Relaxed structures: P-31m Ta2N(0001) on Fm-3m Ir(111)

1 cell of Ta2N(0001) on 4 of Ir(111), with [2-1-10] along [10-1]; the film is strained by +2.7% and +2.7% in the plane and −2.8% along its normal. The learned potential PET-MAD placed the film on the substrate, for up to three pairs of terminations. DFT then relaxed up to 6 Å on each side of the interface, with the rest of the substrate held and the rest of the film rigid, and the same atoms of each slab alone.

The strained slab of P-31m Ta2N(0001) alone (9 N and 18 Ta atoms), relaxed in r2SCAN+rVV10:
27
Lattice="5.4201 0 0 -2.71 4.694 0 0 0 25.92" pbc="T T F"
Ta -0.405 2.123 6.542
Ta 2.183 0.51 6.563
Ta 2.33 3.557 6.561
N 4.086 0.51 7.652
Ta 0.468 0.512 8.861
Ta 3.187 2.071 8.863
Ta 0.478 3.647 8.855
N 1.373 2.079 10.075
N -1.329 3.64 10.075
Ta 2.286 0.511 11.298
Ta -0.43 2.077 11.306
Ta 2.276 3.646 11.298
N 4.087 0.513 12.492
Ta 0.48 0.513 13.674
Ta 3.182 2.087 13.671
Ta 0.468 3.635 13.673
N 1.379 2.078 14.883
N -1.333 3.644 14.885
Ta 2.281 0.51 16.09
Ta -0.426 2.08 16.088
Ta 2.282 3.639 16.088
N 4.09 0.515 17.268
Ta 0.529 0.511 18.44
Ta 3.155 2.13 18.44
Ta 0.449 3.594 18.439
N 1.378 2.075 19.31
N -1.327 3.639 19.312
